Relaxed crystal structures

Ba2Nb2O5N (P4/mmm), relaxed in r2SCAN:
{"group": "P4/mmm", "cell": {"a": 4.102, "c": 8.215}, "sites": [["Ba", "1c", 0.5, 0.5, 0], ["Ba", "1d", 0.5, 0.5, 0.5], ["Nb", "2g", 0, 0, 0.2425], ["N", "1a", 0, 0, 0], ["O", "1b", 0, 0, 0.5], ["O", "4i", 0, 0.5, 0.2525]]}

Ba2Nb2O5N (P4/mmm), relaxed in PBEsol:
{"group": "P4/mmm", "cell": {"a": 4.073, "c": 8.177}, "sites": [["Ba", "1c", 0.5, 0.5, 0], ["Ba", "1d", 0.5, 0.5, 0.5], ["Nb", "2g", 0, 0, 0.2432], ["N", "1a", 0, 0, 0], ["O", "1b", 0, 0, 0.5], ["O", "4i", 0, 0.5, 0.2529]]}

Ba2TaNbO5N (P4/nmm), relaxed in r2SCAN:
{"group": "P4/nmm", "origin": 2, "cell": {"a": 5.795, "c": 8.22}, "sites": [["Ba", "2a", 0.75, 0.25, 0], ["Ba", "2b", 0.75, 0.25, 0.5], ["Nb", "2c", 0.25, 0.25, 0.2393], ["Ta", "2c", 0.25, 0.25, 0.7545], ["N", "2c", 0.25, 0.25, 1.0008], ["O", "2c", 0.25, 0.25, 0.5031], ["O", "8j", 0.5019, 0.5019, 0.2528]]}

Ba3Nb2O6N (I4/mmm), relaxed in r2SCAN:
{"group": "I4/mmm", "cell": {"a": 4.098, "c": 21.681}, "sites": [["Ba", "2b", 0, 0, 0.5], ["Ba", "4e", 0, 0, 0.3138], ["Nb", "4e", 0, 0, 0.0925], ["N", "2a", 0, 0, 0], ["O", "8g", 0, 0.5, 0.0961], ["O", "4e", 0, 0, 0.1901]]}

Sr2Nb2O5N (P4/nbm), relaxed in r2SCAN:
{"group": "P4/nbm", "origin": 2, "cell": {"a": 5.655, "c": 8.159}, "sites": [["Sr", "2c", 0.75, 0.25, 0], ["Sr", "2d", 0.75, 0.25, 0.5], ["Nb", "4g", 0.25, 0.25, 0.2433], ["N", "2a", 0.25, 0.25, 0], ["O", "2b", 0.25, 0.25, 0.5], ["O", "8m", 0.0379, 0.9621, 0.2543]]}

Ba2Nb2O5N (Pmma), relaxed in r2SCAN:
{"group": "Pmma", "cell": {"a": 5.806, "b": 8.195, "c": 5.822}, "sites": [["Ba", "4k", 0.25, 0.2437, 0.7431], ["Nb", "2e", 0.25, 0, 0.2313], ["Nb", "2f", 0.25, 0.5, 0.2488], ["N", "2a", 0, 0, 0], ["O", "2c", 0, 0, 0.5], ["O", "2b", 0, 0.5, 0], ["O", "2d", 0, 0.5, 0.5], ["O", "4k", 0.25, 0.2545, 0.2496]]}

Ba2Nb2O5N (Cmcm), relaxed in r2SCAN:
{"group": "Cmcm", "cell": {"a": 5.877, "b": 10.164, "c": 19.264}, "sites": [["Ba", "4a", 0, 0, 0], ["Ba", "8f", 0, 0.3303, 0.1323], ["Ba", "4c", 0, 0.6618, 0.25], ["Nb", "8f", 0, 0.6715, 0.053], ["Nb", "8f", 0, -0.0037, 0.1767], ["O", "4b", 0, 0.5, 0], ["N", "8d", 0.25, 0.25, 0], ["O", "8f", 0, 0.8305, 0.1246], ["O", "16h", 0.2479, 0.0775, 0.1252], ["O", "4c", 0, 0.1475, 0.25], ["O", "8g", 0.274, 0.4197, 0.25]]}

Ba2Nb2O5N (I4/mmm), relaxed in r2SCAN:
{"group": "I4/mmm", "cell": {"a": 5.798, "c": 8.226}, "sites": [["Ba", "4c", 0, 0.5, 0], ["Nb", "4e", 0, 0, 0.2412], ["N", "2a", 0, 0, 0], ["O", "2b", 0, 0, 0.5], ["O", "8f", 0.25, 0.25, 0.25]]}

Ba2Nb2O5N (Pm), relaxed in r2SCAN:
{"group": "Pm", "cell": {"a": 5.816, "b": 8.188, "c": 9.206, "beta": 108.25}, "sites": [["Ba", "2c", 0, 0.2489, 0], ["Ba", "2c", 0.3301, 0.2551, 0.6687], ["Ba", "2c", 0.6693, 0.2511, 0.3351], ["Nb", "1a", 0.1807, 0, 0.343], ["Nb", "1a", 0.4992, 0, 0.0004], ["Nb", "1a", 0.8168, 0, 0.6599], ["Nb", "1b", 0.1609, 0.5, 0.3196], ["Nb", "1b", 0.5095, 0.5, 0.0162], ["Nb", "1b", 0.8324, 0.5, 0.6684], ["O", "1a", 0.1735, 0, 0.8364], ["O", "1a", 0.3313, 0, 0.1661], ["O", "1a", 0.6679, 0, 0.8354], ["O", "1a", 0.8253, 0, 0.1646], ["O", "1a", 0.9995, 0, 0.5025], ["O", "1b", 0.159, 0.5, 0.8302], ["O", "1b", 0.5058, 0.5, 0.5065], ["O", "1b", 0.6664, 0.5, 0.8293], ["O", "1b", 0.9981, 0.5, 0.5068], ["O", "2c", 0.1657, 0.2483, 0.3356], ["O", "2c", 0.4981, 0.2473, 0.9991], ["O", "2c", 0.8341, 0.2504, 0.669], ["N", "1a", 0.5003, 0, 0.5028], ["N", "1b", 0.3337, 0.5, 0.1683], ["N", "1b", 0.8323, 0.5, 0.1663]]}
